Relaxed structures: ZrC on BAs(001)

The contact is strained to fit the semiconductor's face, in one or more orientations, and the learned potential PET-MAD chose the terminations. DFT then relaxed each cell, with the semiconductor's middle held.

A periodic cell with two interfaces (As36B40C24Zr24), relaxed in r2SCAN:
124
Lattice="6.769 0 0 0 6.769 0 -3.3838 3.3798 36.3308" pbc="T T T"
As 0 1.692 0.598
As 3.385 1.692 0.598
As 0 5.077 0.598
As 3.385 5.077 0.598
B 1.692 1.692 1.795
B 5.077 1.692 1.795
B 1.692 5.077 1.795
B 5.077 5.077 1.795
As 1.692 3.385 2.991
As 5.077 3.385 2.991
As 1.692 6.769 2.991
As 5.077 6.769 2.991
B 0 3.385 4.182
B 3.385 3.385 4.182
B 0 6.769 4.182
B 3.385 6.769 4.182
As 0 1.692 5.379
As 3.384 1.692 5.379
As 0 5.077 5.379
As 3.384 5.077 5.379
B 1.692 1.692 6.567
B 5.077 1.692 6.567
B 1.692 5.077 6.567
B 5.077 5.077 6.567
As 1.692 3.385 7.801
As 5.076 3.385 7.801
As 1.692 6.769 7.801
As 5.076 6.769 7.801
B -0.001 3.385 9.035
B 3.384 3.385 9.035
B -0.001 6.769 9.035
B 3.384 6.769 9.035
Zr 1.692 1.692 10.622
Zr 5.076 1.692 10.622
C 0 3.384 10.557
C 3.384 3.384 10.557
Zr 1.692 5.077 10.622
Zr 5.076 5.077 10.622
C 0 6.769 10.557
C 3.384 6.769 10.557
C 1.692 1.692 12.81
C 5.077 1.692 12.81
C 1.692 5.076 12.81
C 5.077 5.076 12.81
Zr 0 3.384 12.879
Zr 3.385 3.384 12.879
Zr 0 6.768 12.879
Zr 3.385 6.768 12.879
Zr 1.692 1.691 15.204
Zr 5.077 1.691 15.204
C 0 3.384 15.192
C 3.385 3.384 15.192
Zr 1.692 5.076 15.204
Zr 5.077 5.076 15.204
C 0 6.769 15.192
C 3.385 6.769 15.192
C 1.693 1.692 17.535
C 5.077 1.692 17.535
Zr 0 3.384 17.523
Zr 3.385 3.384 17.523
C 1.693 5.077 17.535
C 5.077 5.077 17.535
Zr 0 6.768 17.523
Zr 3.385 6.768 17.523
C -0.001 3.384 19.921
C 3.384 3.384 19.921
Zr -1.693 5.076 19.851
Zr 1.692 5.076 19.851
C -0.001 6.769 19.921
C 3.384 6.769 19.921
Zr -1.693 8.461 19.851
Zr 1.692 8.461 19.851
Zr 0 3.384 22.111
Zr 3.384 3.384 22.111
Zr 0 6.768 22.111
Zr 3.384 6.768 22.111
C -1.692 5.076 22.177
C 1.692 5.076 22.177
C -1.692 8.461 22.177
C 1.692 8.461 22.177
B -1.692 5.076 23.7
B 1.692 5.076 23.7
B -1.692 8.46 23.7
B 1.692 8.46 23.7
As -1.691 3.383 24.936
As 1.693 3.383 24.936
As -1.691 6.768 24.936
As 1.693 6.768 24.936
B 0.001 3.383 26.172
B 3.386 3.384 26.172
B 0.001 6.768 26.172
B 3.386 6.768 26.173
As 0.001 5.075 27.362
As 3.386 5.075 27.363
As 0.001 8.46 27.362
As 3.386 8.46 27.363
B -1.691 5.075 28.562
B 1.693 5.075 28.562
B -1.691 8.459 28.562
B 1.693 8.459 28.562
As -1.692 3.382 29.755
As 1.693 3.382 29.755
As -1.692 6.767 29.755
As 1.693 6.767 29.755
B 0.001 3.381 30.95
B 3.385 3.382 30.951
B 0.001 6.766 30.95
B 3.385 6.766 30.95
As 0.001 5.073 32.145
As 3.385 5.073 32.145
As 0.001 8.458 32.145
As 3.385 8.458 32.145
B -1.692 5.072 33.339
B 1.693 5.072 33.339
B -1.692 8.457 33.339
B 1.693 8.457 33.339
As -1.692 3.38 34.536
As 1.693 3.38 34.536
As -1.692 6.764 34.536
As 1.693 6.764 34.536
B 0.001 3.38 35.733
B 3.385 3.38 35.733
B 0.001 6.764 35.733
B 3.385 6.764 35.733
